Relaxed surfaces of Cu3AsS4 (Pmn21)

Miller indices refer to the conventional cell with roughly a = 7.4 Å, b = 6.4 Å, c = 6.1 Å. A slab's termination, or an adsorbate's site, needn't be the most stable one. Unless it was free, the lattice is the bulk crystal's, which may come from another functional.

A (113) slab (12 As, 36 Cu and 48 S atoms), relaxed in r2SCAN+rVV10 with the first 36 atoms held:
96
Lattice="9.7213 0 0 2.8295 15.6776 0 0 0 25.2391" pbc="T T F"
Cu 9.714 1.355 10.562
S 1.388 3.147 10.671
S 4.937 10.684 10.819
Cu 5.606 8.507 10.852
Cu 6.284 0.315 11.035
S 7.676 2.111 11.172
S 11.168 9.549 11.279
As 2.126 7.405 11.366
Cu 5.583 14.822 11.497
S 4.151 0.935 11.606
Cu 8.383 6.284 11.792
S 7.644 8.417 11.82
As 11.839 13.736 12.004
S 3.491 15.492 12.101
S 4.21 7.337 12.214
Cu 4.852 5.137 12.311
Cu 8.359 12.599 12.436
S 9.756 14.391 12.545
Cu 1.423 4.073 12.727
S 10.475 6.251 12.694
Cu 4.93 11.56 12.91
S 6.322 13.356 13.046
As 7.664 2.971 13.241
S 6.985 5.115 13.153
Cu 11.121 10.389 13.371
S 2.797 12.179 13.481
Cu 4.199 1.851 13.667
S 3.46 3.984 13.695
As 7.656 9.302 13.878
S 9.029 11.058 13.975
S 9.748 2.903 14.088
Cu 0.668 0.704 14.185
Cu 4.176 8.166 14.311
S 5.572 9.958 14.42
S 6.291 1.818 14.568
Cu 9.79 15.318 14.601
S 9.51 3.633 7.049
As 7.87 0.5 7.321
S 6.396 11.033 7.442
S 7.582 2.844 7.507
S 2.768 9.69 7.723
Cu 1.235 2.196 7.78
Cu 4.894 9.466 7.834
S 3.409 1.845 8.01
As 7.658 6.795 7.982
Cu 10.983 8.263 8.221
S 8.833 8.655 8.283
S 9.788 0.405 8.484
Cu 7.024 15.494 8.488
S 5.583 7.566 8.771
S 9.198 15.315 8.827
Cu 10.271 4.61 9.035
Cu 3.561 14.079 9.067
Cu 4.149 5.964 9.202
S 1.995 6.397 9.185
As 6.351 11.78 9.433
S 5.711 13.981 9.372
Cu 9.679 13.268 9.457
Cu 7.052 3.585 9.566
S 8.249 5.477 9.749
Cu 2.871 10.598 9.741
S 11.793 12.712 9.907
As 3.478 2.521 10.122
S 4.967 4.219 10.217
S 8.414 11.712 10.349
Cu 9.07 9.489 10.372
Cu 10.566 7.161 14.847
S 2.178 8.986 14.946
S 2.8 0.673 14.994
As 6.205 14.162 15.145
Cu 7.139 5.634 15.352
S 8.378 7.612 15.363
Cu 2.814 13.12 15.587
S 11.823 15.285 15.588
S 5.005 6.515 15.69
As 3.451 4.862 15.796
S 8.324 13.969 15.87
Cu 9.644 3.853 16.248
Cu 8.922 11.678 16.231
S 1.441 5.568 16.352
S 4.915 12.986 16.449
Cu 6.488 2.986 16.592
Cu 5.784 10.819 16.589
Cu 2.587 1.934 16.812
Cu 7.979 9.083 16.849
S 11.1 11.94 16.893
Cu 4.676 8.151 17.008
As 1.948 9.808 17.146
Cu 8.823 15.654 17.062
S 4.233 3.388 17.21
S 7.811 4.652 17.159
S 0.637 2.283 17.729
As 9.096 0.449 17.762
S 4.077 9.974 17.93
S 7.63 10.883 17.87
S 7.095 1.422 18.167

A (013) slab (12 As, 36 Cu and 48 S atoms), relaxed in r2SCAN+rVV10 with the first 38 atoms held:
96
Lattice="7.3371 0 0 0 20.0826 0 0 0 25.5456" pbc="T T F"
S 1.838 2.283 10.72
S 5.499 2.283 10.72
Cu 1.829 8.985 10.948
Cu 5.508 8.985 10.948
S 1.83 11.256 11.061
S 5.507 11.256 11.061
Cu 1.839 18.076 11.251
Cu 5.498 18.076 11.251
S 3.669 19.358 11.7
S 0 19.28 11.766
Cu 3.669 6.03 11.924
As 0 5.971 11.956
S 0 8.2 12.056
S 3.669 8.302 12.065
Cu 0 14.974 12.274
As 3.669 15.041 12.266
S 1.838 16.29 12.659
S 5.499 16.29 12.659
Cu 1.829 2.909 12.887
Cu 5.508 2.909 12.887
S 1.83 5.181 13
S 5.507 5.181 13
Cu 1.839 12.001 13.19
Cu 5.498 12.001 13.19
S 3.669 13.282 13.639
S 0 13.204 13.705
As 0 19.978 13.895
Cu 3.669 20.037 13.863
S 0 2.124 13.995
S 3.669 2.226 14.004
Cu 0 8.899 14.212
As 3.669 8.966 14.205
S 1.838 10.215 14.598
S 5.499 10.215 14.598
Cu 1.829 16.916 14.826
Cu 5.508 16.916 14.826
S 1.83 19.188 14.939
S 5.507 19.188 14.939
S 1.075 3.6 7.064
S 6.262 3.6 7.064
S 3.669 11.933 7.581
Cu 1.816 1.655 7.667
Cu 5.522 1.655 7.667
As 0 18.165 7.731
S 0 11.108 7.948
Cu 2.297 10.324 8.007
Cu 5.041 10.324 8.007
S 0 0.321 8.111
S 3.669 0.55 8.088
As 3.669 6.884 8.111
Cu 3.669 18.45 8.501
S 1.937 8.267 8.765
S 5.4 8.267 8.765
Cu 0 7.228 8.924
S 1.775 17.455 9.041
S 5.562 17.455 9.041
Cu 1.848 4.036 9.136
Cu 5.489 4.036 9.136
Cu 1.813 15.317 9.485
Cu 5.524 15.317 9.485
S 3.669 5.305 9.73
Cu 3.669 11.924 9.825
S 0 5.202 9.852
As 0 11.956 9.946
S 0 14.243 10.052
S 3.669 14.281 10.126
Cu 0 0.945 10.291
As 3.669 1.056 10.366
Cu 1.795 5.845 15.216
Cu 5.542 5.845 15.216
S 3.669 7.105 15.614
S 0 7.175 15.652
As 0 13.83 15.895
Cu 3.669 13.972 15.872
S 0 16.117 15.905
S 3.669 16.27 15.928
Cu 0 2.777 16.247
As 3.669 2.867 16.183
S 1.857 4.069 16.628
S 5.48 4.069 16.628
Cu 2.027 10.809 16.821
Cu 5.31 10.809 16.821
S 1.812 13.113 16.92
S 5.526 13.113 16.92
Cu 3.669 8.59 17.145
Cu 1.727 20.055 17.124
Cu 5.61 20.055 17.124
S 3.669 1.095 17.502
S 0 10.036 17.73
S 0 1.159 17.757
As 0 7.905 17.782
Cu 0 17.367 17.759
As 3.669 16.874 18.161
S 3.669 10.355 18.291
S 1.913 18.244 18.474
S 5.424 18.244 18.474

A (013) slab (12 As, 36 Cu and 48 S atoms), relaxed in r2SCAN+rVV10 with the first 38 atoms held:
96
Lattice="7.3371 0 0 0 20.0826 0 0 0 25.5456" pbc="T T F"
S 1.838 2.283 10.72
S 5.499 2.283 10.72
Cu 1.829 8.985 10.948
Cu 5.508 8.985 10.948
S 1.83 11.256 11.061
S 5.507 11.256 11.061
Cu 1.839 18.076 11.251
Cu 5.498 18.076 11.251
S 3.669 19.358 11.7
S 0 19.28 11.766
Cu 3.669 6.03 11.924
As 0 5.971 11.956
S 0 8.2 12.056
S 3.669 8.302 12.065
Cu 0 14.974 12.274
As 3.669 15.041 12.266
S 1.838 16.29 12.659
S 5.499 16.29 12.659
Cu 1.829 2.909 12.887
Cu 5.508 2.909 12.887
S 1.83 5.181 13
S 5.507 5.181 13
Cu 1.839 12.001 13.19
Cu 5.498 12.001 13.19
S 3.669 13.282 13.639
S 0 13.204 13.705
As 0 19.978 13.895
Cu 3.669 20.037 13.863
S 0 2.124 13.995
S 3.669 2.226 14.004
Cu 0 8.899 14.212
As 3.669 8.966 14.205
S 1.838 10.215 14.598
S 5.499 10.215 14.598
Cu 1.829 16.916 14.826
Cu 5.508 16.916 14.826
S 1.83 19.188 14.939
S 5.507 19.188 14.939
S 1.076 3.604 7.071
S 6.262 3.604 7.071
S 3.669 11.926 7.589
Cu 1.804 1.655 7.676
Cu 5.533 1.655 7.676
As 0 18.16 7.732
S 0 11.104 7.947
Cu 2.29 10.32 8.006
Cu 5.048 10.32 8.006
S 0 0.313 8.118
S 3.669 0.56 8.084
As 3.669 6.879 8.107
Cu 3.669 18.459 8.499
S 1.938 8.263 8.766
S 5.399 8.263 8.766
Cu 0 7.231 8.918
S 1.777 17.459 9.04
S 5.56 17.459 9.04
Cu 1.847 4.032 9.143
Cu 5.49 4.032 9.143
Cu 1.816 15.325 9.49
Cu 5.521 15.325 9.49
S 3.669 5.304 9.727
Cu 3.669 11.921 9.832
S 0 5.205 9.858
As 0 11.964 9.948
S 0 14.249 10.043
S 3.669 14.287 10.133
Cu 0 0.945 10.294
As 3.669 1.057 10.361
Cu 1.799 5.855 15.208
Cu 5.538 5.855 15.208
S 3.669 7.128 15.601
S 0 7.174 15.65
As 0 13.832 15.894
Cu 3.669 13.963 15.871
S 0 16.114 15.909
S 3.669 16.255 15.926
Cu 0 2.812 16.238
As 3.669 2.883 16.182
S 1.86 4.091 16.62
S 5.477 4.091 16.62
Cu 2.016 10.809 16.825
Cu 5.322 10.809 16.825
S 1.811 13.11 16.917
S 5.526 13.11 16.917
Cu 3.669 8.615 17.138
Cu 1.779 20.016 17.127
Cu 5.558 20.016 17.127
S 3.669 1.119 17.518
S 0 1.104 17.632
S 0 10.022 17.74
As 0 7.893 17.781
Cu 0 17.339 17.778
As 3.669 16.805 18.178
S 3.669 10.378 18.289
S 1.925 18.203 18.475
S 5.412 18.203 18.475

A (001) slab (4 As, 12 Cu and 16 S atoms), relaxed in r2SCAN+rVV10 with the first 16 atoms held:
32
Lattice="6.3773 0 0 0 7.3371 0 0 0 24.1552" pbc="T T F"
Cu 2.093 1.839 10.123
Cu 2.093 5.498 10.123
Cu 5.359 0 10.154
As 5.293 3.669 10.167
S 4.222 1.838 10.921
S 1.008 3.669 10.94
S 4.222 5.499 10.921
S 1.103 0 10.979
As 1.084 0 13.22
Cu 4.285 1.829 13.176
Cu 1.019 3.669 13.207
Cu 4.285 5.508 13.176
S 5.369 0 13.993
S 2.155 1.83 13.974
S 5.275 3.669 14.032
S 2.155 5.507 13.974
As 1.084 0 6.761
Cu 4.233 1.735 7.586
Cu 1.041 3.669 7.602
Cu 4.233 5.602 7.586
S 2.087 1.756 7.826
S 5.237 3.669 7.832
S 2.087 5.581 7.826
S 5.492 0 7.862
Cu 2.047 1.793 16.322
As 5.266 3.669 16.306
Cu 2.047 5.544 16.322
Cu 5.384 0 16.359
S 4.219 1.856 17.039
S 4.219 5.481 17.039
S 1.074 0 17.134
S 0.981 3.669 17.051

A (103) slab (12 As, 36 Cu and 48 S atoms), relaxed in r2SCAN+rVV10 with the first 36 atoms held:
96
Lattice="6.3773 0 0 0 22.8426 0 0 0 25.6935" pbc="T T F"
S 4.222 5.097 10.779
S 2.155 16.518 10.779
Cu 2.093 8.854 10.992
Cu 4.285 20.275 10.992
S 1.103 6.852 11.326
S 5.275 18.274 11.326
As 5.293 10.605 11.524
As 1.084 22.026 11.524
S 4.222 8.639 11.761
S 2.155 20.061 11.761
Cu 4.285 0.958 11.97
Cu 2.093 12.379 11.97
S 1.008 10.398 12.269
S 5.369 21.819 12.269
Cu 1.019 2.722 12.492
Cu 5.359 14.143 12.492
S 2.155 0.746 12.74
S 4.222 12.167 12.74
Cu 4.285 4.503 12.954
Cu 2.093 15.924 12.954
S 5.275 2.501 13.287
S 1.103 13.923 13.287
As 1.084 6.254 13.485
As 5.293 17.675 13.485
S 2.155 4.288 13.723
S 4.222 15.709 13.723
Cu 4.285 8.028 13.931
Cu 2.093 19.449 13.931
S 5.369 6.047 14.23
S 1.008 17.468 14.23
Cu 1.019 9.792 14.453
Cu 5.359 21.213 14.453
S 2.155 7.816 14.701
S 4.222 19.237 14.701
Cu 2.093 0.152 14.915
Cu 4.285 11.573 14.915
As 1.11 7.916 7.244
As 5.268 19.337 7.244
S 5.285 3.983 7.397
S 1.092 15.405 7.397
Cu 4.209 5.902 7.607
Cu 2.169 17.324 7.607
S 2.028 5.959 7.732
S 4.35 17.38 7.732
S 5.44 7.626 8.263
S 0.937 19.047 8.263
Cu 4.247 9.403 8.537
Cu 2.13 20.825 8.537
S 2.08 9.374 8.767
S 4.298 20.795 8.767
Cu 1.028 11.262 9.037
Cu 5.35 22.684 9.037
S 5.215 11.239 9.284
S 1.163 22.66 9.284
As 5.311 3.591 9.48
As 1.066 15.013 9.48
Cu 2.102 1.776 9.62
Cu 4.275 13.198 9.62
S 4.262 1.581 9.793
S 2.115 13.002 9.793
Cu 2.153 5.438 9.908
Cu 4.224 16.859 9.908
S 1.015 3.487 10.352
S 5.362 14.909 10.352
Cu 5.362 7.077 10.484
Cu 1.016 18.499 10.484
S 5.265 9.564 15.25
S 1.112 20.986 15.25
As 5.258 1.976 15.485
As 1.119 13.398 15.485
S 2.133 11.366 15.647
S 4.245 22.787 15.647
Cu 2.151 3.937 16.007
Cu 4.226 15.358 16.007
S 1.087 1.899 16.055
S 5.29 13.321 16.055
Cu 5.515 5.39 16.516
Cu 0.862 16.811 16.516
S 4.253 3.478 16.721
S 2.124 14.899 16.721
Cu 2.003 7.079 16.908
Cu 4.375 18.501 16.908
As 5.238 8.774 17.408
As 1.139 20.195 17.408
S 1.107 5.151 17.493
S 5.27 16.572 17.493
Cu 1.45 0.465 17.558
S 4.173 6.873 17.599
Cu 2.201 10.224 17.552
Cu 4.927 11.886 17.558
S 2.204 18.294 17.599
Cu 4.176 21.645 17.552
S 0.904 8.618 18.228
S 5.473 20.04 18.228
S 4.162 10.253 18.695
S 2.215 21.675 18.695

A (103) slab (12 As, 36 Cu and 48 S atoms), relaxed in r2SCAN+rVV10 with the first 36 atoms held:
96
Lattice="6.3773 0 0 0 22.8426 0 0 0 25.6935" pbc="T T F"
S 4.222 5.097 10.779
S 2.155 16.518 10.779
Cu 2.093 8.854 10.992
Cu 4.285 20.275 10.992
S 1.103 6.852 11.326
S 5.275 18.274 11.326
As 5.293 10.605 11.524
As 1.084 22.026 11.524
S 4.222 8.639 11.761
S 2.155 20.061 11.761
Cu 4.285 0.958 11.97
Cu 2.093 12.379 11.97
S 1.008 10.398 12.269
S 5.369 21.819 12.269
Cu 1.019 2.722 12.492
Cu 5.359 14.143 12.492
S 2.155 0.746 12.74
S 4.222 12.167 12.74
Cu 4.285 4.503 12.954
Cu 2.093 15.924 12.954
S 5.275 2.501 13.287
S 1.103 13.923 13.287
As 1.084 6.254 13.485
As 5.293 17.675 13.485
S 2.155 4.288 13.723
S 4.222 15.709 13.723
Cu 4.285 8.028 13.931
Cu 2.093 19.449 13.931
S 5.369 6.047 14.23
S 1.008 17.468 14.23
Cu 1.019 9.792 14.453
Cu 5.359 21.213 14.453
S 2.155 7.816 14.701
S 4.222 19.237 14.701
Cu 2.093 0.152 14.915
Cu 4.285 11.573 14.915
As 1.112 7.913 7.244
As 5.265 19.335 7.244
S 5.283 3.981 7.399
S 1.094 15.402 7.399
Cu 4.209 5.906 7.611
Cu 2.168 17.327 7.611
S 2.029 5.953 7.727
S 4.348 17.374 7.727
S 5.448 7.622 8.265
S 0.929 19.044 8.265
Cu 4.244 9.394 8.54
Cu 2.133 20.815 8.54
S 2.079 9.373 8.766
S 4.299 20.794 8.766
Cu 1.024 11.263 9.039
Cu 5.354 22.685 9.039
S 5.211 11.232 9.287
S 1.166 22.653 9.287
As 5.31 3.589 9.481
As 1.068 15.01 9.481
Cu 2.101 1.774 9.621
Cu 4.277 13.196 9.621
S 4.261 1.578 9.793
S 2.116 12.999 9.793
Cu 2.152 5.44 9.906
Cu 4.225 16.861 9.906
S 1.014 3.486 10.351
S 5.364 14.907 10.351
Cu 5.361 7.077 10.485
Cu 1.016 18.499 10.485
S 5.269 9.564 15.255
S 1.109 20.985 15.255
As 5.249 1.969 15.48
As 1.128 13.391 15.48
S 2.141 11.36 15.643
S 4.236 22.782 15.643
S 1.067 1.895 16.045
Cu 2.158 3.937 15.999
S 5.31 13.316 16.045
Cu 4.219 15.358 15.999
Cu 5.456 5.398 16.494
Cu 0.922 16.819 16.494
S 4.239 3.468 16.724
S 2.138 14.889 16.724
Cu 2.032 7.143 16.936
Cu 4.345 18.564 16.936
S 1.087 5.209 17.404
As 5.256 8.8 17.424
S 5.29 16.63 17.404
As 1.122 20.221 17.424
Cu 1.433 0.473 17.559
S 4.184 6.903 17.629
Cu 2.221 10.243 17.562
Cu 4.944 11.895 17.559
S 2.194 18.324 17.629
Cu 4.157 21.665 17.562
S 0.915 8.659 18.262
S 5.463 20.08 18.262
S 4.175 10.276 18.708
S 2.202 21.697 18.708

A (013) slab (12 As, 36 Cu and 48 S atoms), relaxed in r2SCAN+rVV10 with the first 38 atoms held:
96
Lattice="7.3371 0 0 0 20.0826 0 0 0 25.5724" pbc="T T F"
As 0 18.122 10.638
Cu 3.669 18.181 10.606
S 0 0.268 10.738
S 3.669 0.37 10.747
As 3.669 7.109 10.948
Cu 0 7.043 10.955
S 1.838 8.358 11.341
S 5.499 8.358 11.341
Cu 1.829 15.06 11.569
Cu 5.508 15.06 11.569
S 1.83 17.331 11.682
S 5.507 17.331 11.682
Cu 1.839 4.069 11.872
Cu 5.498 4.069 11.872
S 3.669 5.351 12.321
S 0 5.273 12.387
Cu 3.669 12.105 12.544
As 0 12.047 12.577
S 0 14.275 12.677
S 3.669 14.377 12.686
Cu 0 0.967 12.894
As 3.669 1.034 12.887
S 1.838 2.283 13.28
S 5.499 2.283 13.28
Cu 1.829 8.985 13.507
Cu 5.508 8.985 13.507
S 1.83 11.256 13.621
S 5.507 11.256 13.621
Cu 1.839 18.076 13.811
Cu 5.498 18.076 13.811
S 0 19.28 14.326
S 3.669 19.358 14.26
As 0 5.971 14.516
Cu 3.669 6.03 14.483
S 0 8.2 14.616
S 3.669 8.302 14.625
Cu 0 14.974 14.833
As 3.669 15.041 14.826
As 3.669 19.296 6.772
S 1.93 0.506 7.395
S 5.407 0.506 7.395
Cu 0 19.506 7.591
S 1.076 9.574 7.708
S 6.261 9.574 7.708
Cu 1.829 7.618 8.293
Cu 5.509 7.618 8.293
As 0 4.075 8.405
S 0 17.421 8.421
S 3.669 17.634 8.402
Cu 1.933 16.327 8.534
Cu 5.404 16.327 8.534
S 3.669 6.485 8.72
As 3.669 12.943 8.717
S 0 6.336 8.783
Cu 3.669 4.279 9.207
S 1.913 14.315 9.388
S 5.424 14.315 9.388
Cu 1.834 1.047 9.578
Cu 5.503 1.047 9.578
Cu 0 13.231 9.563
S 1.735 3.344 9.727
S 5.602 3.344 9.727
Cu 1.862 10.093 9.752
Cu 5.475 10.093 9.752
S 3.669 11.379 10.34
S 0 11.226 10.494
S 1.831 16.304 15.209
S 5.506 16.304 15.209
Cu 1.902 2.789 15.55
Cu 5.435 2.789 15.55
S 1.853 5.102 15.563
S 5.484 5.102 15.563
Cu 1.8 11.938 15.826
Cu 5.537 11.938 15.826
S 3.669 13.207 16.21
S 0 13.266 16.275
As 0 19.946 16.497
Cu 3.669 20.079 16.525
S 0 2.074 16.58
S 3.669 2.206 16.715
As 3.669 9.004 16.804
Cu 0 8.759 16.886
S 1.838 10.161 17.217
S 5.499 10.161 17.217
Cu 1.69 6.408 17.354
Cu 5.647 6.408 17.354
Cu 2.02 16.903 17.433
Cu 5.317 16.903 17.433
S 1.813 19.197 17.526
S 5.524 19.197 17.526
Cu 3.669 14.705 17.739
S 3.669 7.203 18.088
S 0 16.138 18.345
As 0 14.001 18.395
S 0 7.168 18.457
S 3.669 16.462 18.895

A (103) slab (12 As, 36 Cu and 48 S atoms), relaxed in r2SCAN+rVV10 with the first 36 atoms held:
96
Lattice="6.3773 0 0 0 22.8426 0 0 0 25.7094" pbc="T T F"
S 5.275 11.204 10.795
S 1.103 22.625 10.795
As 5.293 3.535 10.992
As 1.084 14.956 10.992
S 4.222 1.569 11.23
S 2.155 12.99 11.23
Cu 2.093 5.309 11.439
Cu 4.285 16.73 11.439
S 1.008 3.328 11.738
S 5.369 14.749 11.738
Cu 5.359 7.073 11.961
Cu 1.019 18.494 11.961
S 4.222 5.097 12.208
S 2.155 16.518 12.208
Cu 2.093 8.854 12.422
Cu 4.285 20.275 12.422
S 1.103 6.852 12.756
S 5.275 18.274 12.756
As 5.293 10.605 12.954
As 1.084 22.026 12.954
S 4.222 8.639 13.191
S 2.155 20.061 13.191
Cu 4.285 0.958 13.4
Cu 2.093 12.379 13.4
S 1.008 10.398 13.699
S 5.369 21.819 13.699
Cu 1.019 2.722 13.922
Cu 5.359 14.143 13.922
S 2.155 0.746 14.17
S 4.222 12.167 14.17
Cu 4.285 4.503 14.383
Cu 2.093 15.924 14.383
S 5.275 2.501 14.717
S 1.103 13.923 14.717
As 1.084 6.254 14.915
As 5.293 17.675 14.915
As 1.12 0.708 6.783
As 5.258 12.129 6.783
S 4.176 10.333 7.302
S 2.201 21.755 7.302
S 5.462 0.393 7.745
S 0.916 11.815 7.745
Cu 4.325 2.204 8.061
Cu 2.053 13.625 8.061
S 2.127 2.335 8.224
S 4.251 13.756 8.224
Cu 1.059 4.213 8.547
Cu 5.318 15.634 8.547
S 5.222 4.131 8.763
As 1.061 8.084 8.758
S 1.156 15.553 8.763
As 5.316 19.505 8.758
Cu 4.256 6.104 9.099
Cu 2.121 17.525 9.099
S 2.064 6.045 9.258
S 4.313 17.466 9.258
Cu 4.241 9.726 9.428
Cu 2.137 21.147 9.428
S 5.426 7.801 9.811
S 0.951 19.222 9.811
Cu 1.007 11.402 9.955
Cu 5.37 22.823 9.955
S 2.132 9.422 10.255
S 4.245 20.843 10.255
Cu 2.093 1.783 10.421
Cu 4.284 13.204 10.421
S 2.158 4.259 15.162
S 4.219 15.68 15.162
Cu 4.347 8.127 15.47
Cu 2.03 19.548 15.47
S 5.315 6.058 15.68
S 1.062 17.479 15.68
Cu 0.933 9.856 15.99
Cu 5.445 21.277 15.99
S 2.168 7.888 16.15
S 4.209 19.309 16.15
Cu 2.058 0.098 16.413
Cu 4.319 11.519 16.413
S 5.28 9.585 16.803
S 1.097 21.006 16.803
As 5.291 1.885 16.908
As 1.086 13.306 16.908
S 2.156 11.383 17.142
S 4.222 22.805 17.142
Cu 2.042 3.75 17.432
Cu 4.335 15.171 17.432
S 1.01 1.699 17.607
Cu 5.839 5.059 17.614
S 5.367 13.12 17.607
Cu 0.539 16.48 17.614
Cu 1.699 6.558 17.767
Cu 4.678 17.979 17.767
S 4.26 3.443 18.065
S 2.118 14.864 18.065
S 1.107 5 19.054
S 5.27 16.421 19.054

A (113) slab (12 As, 36 Cu and 48 S atoms), relaxed in r2SCAN+rVV10 with the first 36 atoms held:
96
Lattice="9.7213 0 0 2.8295 15.6776 0 0 0 25.2014" pbc="T T F"
Cu 5.583 14.822 10.524
S 4.151 0.935 10.633
Cu 8.383 6.284 10.819
S 7.644 8.417 10.847
As 11.839 13.736 11.031
S 3.491 15.492 11.128
S 4.21 7.337 11.241
Cu 4.852 5.137 11.338
Cu 8.359 12.599 11.463
S 9.756 14.391 11.572
S 10.475 6.251 11.721
Cu 1.423 4.073 11.754
Cu 4.93 11.56 11.937
S 6.322 13.356 12.073
S 6.985 5.115 12.18
As 7.664 2.971 12.268
Cu 11.121 10.389 12.398
S 2.797 12.179 12.508
Cu 4.199 1.851 12.694
S 3.46 3.984 12.722
As 7.656 9.302 12.905
S 9.029 11.058 13.002
S 9.748 2.903 13.115
Cu 0.668 0.704 13.212
Cu 4.176 8.166 13.338
S 5.572 9.958 13.447
S 6.291 1.818 13.595
Cu 9.79 15.318 13.628
Cu 10.468 7.126 13.811
S 2.138 8.923 13.948
S 2.801 0.682 14.055
As 6.31 14.216 14.142
Cu 6.937 5.955 14.273
S 8.335 7.746 14.382
Cu 2.845 13.095 14.568
S 11.827 15.228 14.596
As 7.706 6.963 6.978
S 3.589 1.404 7.182
S 8.963 8.682 7.328
S 9.083 0.345 7.483
S 5.684 7.682 7.737
S 9.682 15.548 7.734
Cu 7.409 15.165 7.962
Cu 3.474 14.388 8.122
Cu 4.259 6.123 8.203
As 6.257 11.679 8.243
S 2.089 6.648 8.303
S 5.612 13.878 8.436
Cu 9.423 13.546 8.539
S 8.32 5.441 8.71
Cu 10.471 4.93 8.766
As 3.471 2.398 9.05
S 11.695 12.862 8.96
Cu 6.938 3.82 9.156
S 4.804 4.25 9.204
S 8.291 11.81 9.329
Cu 9.699 1.226 9.42
Cu 8.924 9.579 9.351
Cu 2.844 10.892 9.535
S 1.364 3.025 9.678
Cu 5.633 8.465 9.831
Cu 6.22 0.237 9.894
S 5.004 10.678 9.856
S 7.685 2.039 10.231
S 11.047 9.528 10.308
As 2.118 7.408 10.368
As 3.479 4.807 14.84
S 4.839 6.606 14.839
S 8.419 14.088 14.986
Cu 9.6 3.613 15.239
S 1.303 5.398 15.221
Cu 8.783 11.82 15.168
S 4.966 12.978 15.455
Cu 5.795 10.789 15.565
Cu 6.233 2.711 15.755
S 7.655 4.551 15.842
S 11.073 11.821 15.787
As 2.22 9.769 16.043
Cu 2.829 1.386 16.26
S 4.11 3.317 16.316
Cu 5.166 7.878 16.63
As 9.011 0.554 16.678
Cu 10.367 6.844 16.683
Cu 8.458 8.616 16.657
S 7.675 10.7 16.701
Cu 8.227 15.492 16.695
S 0.71 2.202 16.762
S 4.228 9.846 16.949
Cu 12.006 13.095 17.196
Cu 4.729 14.365 17.17
S 6.983 1.21 17.284
As 8.333 5.857 17.549
S 10.624 8.81 17.526
S 6.386 15.649 17.801
S 6.926 7.504 17.913
S 2.821 14.83 18.286

A (011) slab (6 As, 18 Cu and 24 S atoms), relaxed in r2SCAN+rVV10 with the first 18 atoms held:
48
Lattice="7.3371 0 0 0 8.8289 0 0 0 27.3708" pbc="T T F"
Cu 1.829 3.594 11.48
Cu 5.508 3.594 11.48
S 3.669 8.637 12.01
S 0 8.596 12.104
Cu 1.839 7.288 12.17
Cu 5.498 7.288 12.17
S 0 3.376 12.821
S 3.669 3.471 12.784
As 0 1.329 13.709
Cu 3.669 1.368 13.655
S 1.838 6.302 14.219
S 5.499 6.302 14.219
As 3.669 5.007 14.415
Cu 0 4.951 14.451
S 1.83 1.078 14.995
S 5.507 1.078 14.995
Cu 1.829 7.816 15.891
Cu 5.508 7.816 15.891
S 3.641 4.786 7.183
S 7.311 4.196 7.866
Cu 5.026 3.53 8.249
Cu 1.909 7.836 8.221
Cu 2.271 3.538 8.269
S 7.148 7.818 8.308
S 3.972 8.176 8.363
Cu 3.6 5.87 9.167
As 7.252 5.838 9.303
S 1.842 2.031 9.831
S 5.563 2.061 9.832
Cu 0.036 0.596 9.916
As 3.733 0.77 10
S 1.797 5.692 10.593
S 5.423 5.682 10.604
S 3.665 4.006 16.426
S 0.004 4.011 16.53
Cu 5.518 2.654 16.648
Cu 1.824 2.649 16.652
S 3.659 7.708 17.143
S 0.007 7.597 17.167
Cu 3.657 5.609 18.089
As 0.085 5.585 18.206
Cu 0.116 0.597 18.419
S 5.431 1.493 18.669
S 1.984 1.714 18.717
As 3.561 0.158 19.045
Cu 5.109 3.55 19.118
S 1.816 5.408 19.427
S 5.557 5.603 19.455

A (012) slab (8 As, 24 Cu and 32 S atoms), relaxed in r2SCAN+rVV10 with the first 22 atoms held:
64
Lattice="7.3371 0 0 0 14.1407 0 0 0 25.1544" pbc="T T F"
S 0 8.315 11.029
S 3.669 8.417 11.024
As 0 6.093 11.235
Cu 3.669 6.147 11.195
Cu 1.839 12.235 11.631
Cu 5.498 12.235 11.631
S 3.669 13.566 11.9
S 0 13.498 11.976
S 1.83 5.453 12.378
S 5.507 5.453 12.378
Cu 1.829 3.188 12.577
Cu 5.508 3.188 12.577
Cu 0 9.303 13.069
As 3.669 9.368 13.052
S 1.838 10.659 13.27
S 5.499 10.659 13.27
S 0 2.562 13.783
S 3.669 2.664 13.777
Cu 3.669 0.395 13.949
As 0 0.341 13.989
Cu 1.839 6.483 14.384
Cu 5.498 6.483 14.384
As 3.682 6.699 7.234
S 1.965 8.09 7.676
S 5.407 8.08 7.679
Cu 0.021 7.092 7.99
As 7.196 11.598 8.229
S 7.087 13.849 8.171
Cu 1.846 13.98 8.187
S 3.924 0.112 8.255
Cu 3.546 12.12 8.984
S 0.013 5.151 9.123
S 3.677 5.288 9.082
Cu 1.913 4.046 9.398
Cu 5.442 4.052 9.386
S 1.66 11.159 9.636
S 5.471 11.151 9.653
Cu 1.83 8.889 9.777
Cu 5.505 8.877 9.781
Cu 0.055 0.777 10.155
As 3.748 0.987 10.287
S 1.81 2.202 10.531
S 5.625 2.218 10.54
S 0.002 7.764 14.737
S 3.667 7.838 14.678
S 1.862 13.816 15.146
S 5.484 13.812 15.144
Cu 1.962 11.515 15.42
Cu 5.422 11.498 15.425
As 3.577 3.599 15.836
S 5.512 4.763 15.935
Cu 0.077 3.381 15.968
S 1.841 4.903 16.053
S 0.029 11.036 16.483
S 3.686 11.229 16.732
Cu 1.576 1.157 16.784
Cu 5.751 1.184 16.764
As 0.091 8.851 16.778
Cu 3.656 9.006 16.773
Cu 5.211 6.539 17.061
S 3.659 1.999 17.341
S 7.336 2.167 17.851
S 1.819 8.236 17.868
S 5.569 8.425 17.971
